Relaxed structures: C2/c GdNbO4(010) on 4H SiC(11-20)

2 cells of GdNbO4(010) on 1 of SiC(11-20), with [101] along [1-100]; the film is strained by +3.4% and −4.2% in the plane and +1.0% along its normal. The learned potential PET-MAD placed the film on the substrate, for up to three pairs of terminations. DFT then relaxed up to 6 Å on each side of the interface, with the rest of the substrate held and the rest of the film rigid, and the same atoms of each slab alone.

The interface (48 C, 16 Gd, 16 Nb, 64 O and 48 Si atoms), relaxed in r2SCAN+rVV10:
192
Lattice="5.3243 0 0 0 10.0628 0 0 0 53.76" pbc="T T F"
C 2.645 1.851 7.271
C 2.679 6.88 7.275
C 0.902 4.351 7.353
C 4.418 9.383 7.354
Si 2.85 0.123 7.513
Si 1.081 2.62 7.54
Si 2.468 5.153 7.516
Si 4.242 7.652 7.543
C 5.302 1.866 8.809
Si 3.545 2.509 8.762
C 3.55 4.388 8.807
Si 5.302 5.022 8.788
C 0.02 6.898 8.809
Si 1.777 7.544 8.763
C 1.769 9.423 8.806
Si 0.018 10.053 8.79
C 2.665 1.886 10.347
C 2.658 6.919 10.346
Si 0.885 2.518 10.378
C 0.871 4.41 10.359
Si 2.649 5.029 10.374
Si 4.438 7.549 10.378
C 4.45 9.441 10.362
Si 2.672 10.06 10.374
C 5.322 1.882 11.898
Si 3.547 2.513 11.892
C 3.547 4.406 11.895
Si 5.322 5.027 11.898
C 0.002 6.913 11.898
Si 1.776 7.545 11.892
C 1.777 9.437 11.896
Si 0.002 10.059 11.898
C 2.662 1.884 13.432
Si 0.887 2.515 13.432
C 0.887 4.407 13.432
Si 2.662 5.03 13.432
C 2.662 6.916 13.432
Si 4.437 7.546 13.432
C 4.437 9.438 13.432
Si 2.662 10.062 13.432
C 0 1.884 14.969
Si 3.549 2.515 14.969
C 3.549 4.407 14.969
Si 0 5.03 14.969
C 0 6.916 14.969
Si 1.775 7.546 14.969
C 1.775 9.438 14.969
Si 0 10.062 14.969
C 2.662 1.884 16.506
Si 0.887 2.515 16.506
C 0.887 4.407 16.506
Si 2.662 5.03 16.506
C 2.662 6.916 16.506
Si 4.437 7.546 16.506
C 4.437 9.438 16.506
Si 2.662 10.062 16.506
C 0 1.884 18.043
Si 3.549 2.515 18.043
C 3.549 4.407 18.043
Si 0 5.03 18.043
C 0 6.916 18.043
Si 1.775 7.546 18.043
C 1.775 9.438 18.043
Si 0 10.062 18.043
C 2.654 1.884 19.58
Si 0.877 2.515 19.594
C 0.884 4.407 19.581
Si 2.66 5.028 19.576
C 2.668 6.914 19.572
Si 4.443 7.545 19.588
C 4.443 9.439 19.583
Si 2.666 10.062 19.577
C 5.301 1.883 21.145
Si 3.523 2.519 21.12
C 3.54 4.407 21.103
Si 5.316 5.025 21.117
C 0.01 6.917 21.134
Si 1.785 7.551 21.097
C 1.793 9.442 21.108
Si 0.015 10.059 21.118
C 2.696 6.9 22.619
Si 2.683 0.001 22.665
C 2.617 1.884 22.662
Si 0.834 2.505 22.715
C 0.884 4.396 22.658
Si 2.661 5.013 22.661
Si 4.449 7.552 22.694
C 4.46 9.447 22.667
Si 1.76 7.581 24.029
C 3.56 4.399 24.134
Si 5.267 5.036 24.131
C 1.826 9.419 24.147
Si 0.12 10.043 24.15
Si 3.485 2.58 24.151
C 0.033 6.905 24.209
C 5.23 1.865 24.325
O 2.485 2.144 25.495
O 4.83 9.254 25.538
O 0.606 4.416 25.555
O 2.164 7.049 25.578
Gd 2.959 0.059 26.331
Nb 0.684 2.544 26.35
Gd 2.878 5.095 26.392
Nb 0.329 7.619 26.357
O 4.536 1.758 27.168
O 4.259 6.79 27.206
O 1.446 8.826 27.402
O 1.6 3.73 27.647
O 1.627 1.218 27.87
O 1.44 6.289 27.959
O 4.267 4.288 28.119
O 4.187 9.327 28.168
Nb 0.349 0.121 28.893
Nb 0.345 5.119 29.01
Gd 3.001 2.66 29.123
Gd 2.947 7.677 29.1
O 4.825 1.409 29.949
O 4.742 6.424 30
O 1.233 9 30.029
O 1.279 3.971 30.154
O 2.072 1.398 30.876
O 3.919 3.89 30.875
O 2.072 6.429 30.876
O 3.919 8.921 30.875
Gd 0.333 2.643 31.82
Gd 0.333 7.675 31.82
Nb 2.995 0.128 31.894
Nb 2.995 5.159 31.894
O 4.324 1.05 32.84
O 1.67 4.234 32.843
O 4.324 6.081 32.84
O 1.67 9.265 32.843
O 1.671 1.72 33.62
O 4.323 3.565 33.623
O 1.671 6.752 33.62
O 4.323 8.596 33.623
Gd 0.334 0.128 34.642
Nb 2.995 2.644 34.572
Gd 0.334 5.16 34.642
Nb 2.995 7.675 34.572
O 3.92 1.371 35.585
O 2.07 3.916 35.587
O 3.92 6.402 35.585
O 2.07 8.947 35.587
O 1.257 1.374 36.437
O 4.734 3.913 36.437
O 1.257 6.405 36.437
O 4.734 8.945 36.437
Gd 2.995 0.128 37.381
Gd 2.995 5.159 37.381
Nb 0.333 2.644 37.455
Nb 0.333 7.675 37.455
O 4.332 1.718 38.404
O 1.662 3.566 38.401
O 4.332 6.75 38.404
O 1.662 8.597 38.401
O 1.661 1.049 39.184
O 4.333 4.236 39.181
O 1.661 6.08 39.184
O 4.333 9.267 39.181
Nb 0.333 0.128 40.133
Nb 0.333 5.159 40.133
Gd 2.996 2.644 40.203
Gd 2.996 7.675 40.203
O 4.732 1.4 41.148
O 1.258 3.886 41.146
O 4.732 6.432 41.148
O 1.258 8.918 41.146
O 2.075 1.387 41.97
O 3.916 3.899 41.97
O 2.075 6.419 41.97
O 3.916 8.93 41.97
Gd 0.334 2.644 42.912
Gd 0.334 7.675 42.912
Nb 2.996 0.128 42.994
Nb 2.996 5.16 42.994
O 4.3 1.128 43.911
O 1.697 4.155 43.911
O 4.3 6.159 43.911
O 1.697 9.187 43.911
O 1.654 1.603 44.714
O 4.346 3.68 44.716
O 1.654 6.634 44.714
O 4.346 8.712 44.716
Gd 0.336 0.128 45.64
Nb 2.997 2.643 45.603
Gd 0.336 5.159 45.64
Nb 2.997 7.675 45.603
O 4.055 1.517 46.595
O 1.944 3.774 46.595
O 4.055 6.548 46.595
O 1.944 8.806 46.595

The strained slab of C2/c GdNbO4(010) alone (16 Gd, 16 Nb and 64 O atoms), relaxed in r2SCAN+rVV10:
96
Lattice="5.3243 0 0 0 10.0628 0 0 0 34.56" pbc="T T F"
O 1.317 1.512 6.648
O 4.583 3.736 6.648
O 1.317 6.543 6.648
O 4.583 8.767 6.648
Gd 2.95 0.108 7.557
Gd 2.95 5.14 7.557
Nb 0.288 2.624 7.675
Nb 0.288 7.655 7.675
O 4.262 1.575 8.549
O 1.639 3.673 8.549
O 4.262 6.606 8.549
O 1.639 8.704 8.549
O 1.567 1.12 9.331
O 4.333 4.127 9.331
O 1.567 6.151 9.331
O 4.333 9.159 9.331
Nb 0.287 0.109 10.263
Nb 0.287 5.141 10.263
Gd 2.949 2.625 10.352
Gd 2.949 7.656 10.352
O 4.687 1.351 11.3
O 1.211 3.899 11.301
O 4.687 6.382 11.3
O 1.211 8.931 11.301
O 2.025 1.379 12.144
O 3.873 3.871 12.144
O 2.025 6.41 12.144
O 3.873 8.902 12.144
Gd 0.286 2.625 13.088
Gd 0.286 7.656 13.088
Nb 2.949 0.109 13.162
Nb 2.949 5.141 13.162
O 4.277 1.031 14.108
O 1.623 4.215 14.111
O 4.277 6.063 14.108
O 1.623 9.246 14.111
O 1.624 1.702 14.888
O 4.276 3.546 14.891
O 1.624 6.733 14.888
O 4.276 8.577 14.891
Nb 2.948 2.625 15.84
Nb 2.948 7.656 15.84
Gd 0.287 0.109 15.91
Gd 0.287 5.141 15.91
O 3.873 1.352 16.854
O 2.023 3.897 16.855
O 3.873 6.383 16.854
O 2.023 8.929 16.855
O 1.211 1.355 17.705
O 4.688 3.895 17.705
O 1.211 6.386 17.705
O 4.688 8.926 17.705
Gd 2.948 0.109 18.649
Gd 2.948 5.141 18.649
Nb 0.286 2.625 18.723
Nb 0.286 7.656 18.723
O 4.285 1.699 19.672
O 1.615 3.547 19.669
O 4.285 6.731 19.672
O 1.615 8.578 19.669
O 4.286 4.217 20.449
O 4.286 9.249 20.449
O 1.614 1.03 20.452
O 1.614 6.062 20.452
Nb 0.286 0.109 21.402
Nb 0.286 5.141 21.402
Gd 2.949 2.625 21.471
Gd 2.949 7.657 21.471
O 4.686 1.381 22.416
O 1.211 3.868 22.415
O 4.686 6.413 22.416
O 1.211 8.899 22.415
O 2.028 1.368 23.239
O 3.869 3.88 23.238
O 2.028 6.4 23.239
O 3.869 8.912 23.238
Gd 0.287 2.625 24.181
Gd 0.287 7.657 24.181
Nb 2.95 0.11 24.262
Nb 2.95 5.141 24.262
O 4.253 1.109 25.18
O 1.65 4.137 25.18
O 4.253 6.141 25.18
O 1.65 9.168 25.18
O 1.607 1.584 25.982
O 4.3 3.662 25.984
O 1.607 6.615 25.982
O 4.3 8.693 25.984
Gd 0.289 0.109 26.908
Nb 2.951 2.625 26.872
Gd 0.289 5.141 26.908
Nb 2.951 7.656 26.872
O 4.008 1.498 27.864
O 1.897 3.756 27.863
O 4.008 6.53 27.864
O 1.897 8.787 27.863
